Relaxed structures: YAg4Al8

One point defect at a time was put into YAg4Al8: Al vacancy (12-fold site); Ag vacancy. The perfect cell has 26 atoms. Its lattice was held, and the atoms relaxed.

A neutral Al vacancy (12-fold site) in YAg4Al8 (C2/m), 26-atom cell, relaxed in r2SCAN (VASP):
25
Lattice="-4.5441 4.5442 2.7268 4.5441 4.5442 2.7268 4.5441 4.5442 -8.1805" pbc="T T T"
Al 2.578 4.544 -5.454
Al 4.529 6.585 -5.475
Y 0.03 9.097 -5.366
Al 3.208 9.155 -5.385
Ag 2.247 6.804 -4.087
Ag 6.791 6.829 -4.094
Al 4.532 10.43 -2.842
Al 1.313 4.475 -2.685
Al -0.015 7.048 -2.706
Al 1.969 9.088 -2.727
Al 4.532 7.746 -2.612
Ag 2.283 2.296 -1.362
Ag 2.265 6.698 -1.356
Al 0.07 3.218 -0.105
Al 3.208 9.021 -0.069
Y 0.03 9.079 -0.087
Al 4.463 6.17 0.011
Al 0.07 5.87 0.105
Ag 2.265 2.391 1.356
Ag 2.283 6.793 1.362
Ag 2.253 11.339 1.374
Al 1.313 4.614 2.685
Al -0.082 7.463 2.716
Al 2.095 9.088 2.727
Ag 2.253 6.838 4.08

A neutral Al vacancy (12-fold site) in YAg4Al8 (C2/m), 26-atom cell, relaxed in PBEsol (VASP):
25
Lattice="-4.5317 4.5318 2.7198 4.5317 4.5318 2.7198 4.5317 4.5318 -8.1593" pbc="T T T"
Al 4.512 6.563 -5.469
Al 2.572 4.532 -5.44
Al 3.202 9.13 -5.37
Y 0.029 9.069 -5.335
Ag 2.245 6.785 -4.073
Ag 6.777 6.81 -4.086
Al 4.516 10.414 -2.825
Al 1.332 4.464 -2.65
Al -0.019 7.032 -2.69
Al 1.944 9.064 -2.72
Al 4.516 7.713 -2.615
Ag 6.747 6.774 -1.35
Ag 2.265 6.696 -1.348
Al 0.092 3.194 -0.112
Al 3.202 8.998 -0.069
Y 0.029 9.058 -0.105
Al 4.412 6.022 0.013
Al 0.092 5.87 0.112
Ag 2.265 2.367 1.348
Ag -2.252 6.808 1.354
Ag 2.28 6.788 1.365
Al 1.332 4.599 2.65
Al -0.119 7.573 2.706
Al 2.142 9.064 2.72
Ag 2.216 6.821 4.07

A neutral Ag vacancy in YAg4Al8 (C2/m), 26-atom cell, relaxed in r2SCAN (VASP) (doubtful: the result may have an error that comes from the set-up or the analysis):
25
Lattice="-4.5441 4.5442 2.7268 4.5441 4.5442 2.7268 4.5441 4.5442 -8.1805" pbc="T T T"
Al 4.626 6.549 -5.572
Al 2.559 4.531 -5.472
Al 3.199 9.12 -5.381
Ag 2.272 2.272 -4.09
Ag 2.35 6.776 -4.088
Al 0.007 7.118 -2.755
Al 1.977 9.148 -2.83
Al 4.525 10.425 -2.777
Al 1.334 4.534 -2.697
Y 4.544 4.544 -2.727
Al 4.563 7.749 -2.714
Ag 2.323 11.391 -1.522
Ag 2.272 6.816 -1.363
Ag 2.221 2.241 -1.205
Y 0 0 0
Al 0.019 3.208 0.05
Al -0.019 5.883 -0.012
Al 4.537 6.515 0.028
Al 3.21 9.098 -0.03
Al 2.567 4.485 0.104
Ag -2.272 2.272 1.363
Ag 2.194 6.857 1.361
Al 1.345 4.512 2.654
Al 1.985 9.101 2.746
Al -0.082 7.084 2.845

A neutral Ag vacancy in YAg4Al8 (C2/m), 26-atom cell, relaxed in PBEsol (VASP) (doubtful: the result may have an error that comes from the set-up or the analysis):
25
Lattice="-4.5317 4.5318 2.7198 4.5317 4.5318 2.7198 4.5317 4.5318 -8.1593" pbc="T T T"
Al 4.617 6.525 -5.563
Al 2.568 4.522 -5.456
Al 3.178 9.098 -5.373
Ag 2.266 2.266 -4.08
Ag 2.346 6.758 -4.078
Al 1.966 9.125 -2.827
Al 4.513 10.407 -2.762
Al 1.342 4.52 -2.689
Y 4.532 4.532 -2.72
Al 0.011 7.112 -2.746
Al 4.555 7.714 -2.714
Ag 2.317 11.359 -1.511
Ag 2.266 6.798 -1.36
Ag 2.214 2.236 -1.209
Y 0 0 0
Al 0.019 3.189 0.042
Al -0.023 5.882 -0.005
Al 4.521 6.483 0.026
Al 3.189 9.075 -0.031
Al 2.565 4.471 0.107
Ag -2.266 2.266 1.36
Ag 2.185 6.837 1.358
Al 1.354 4.497 2.654
Al 1.964 9.074 2.736
Al -0.085 7.071 2.843
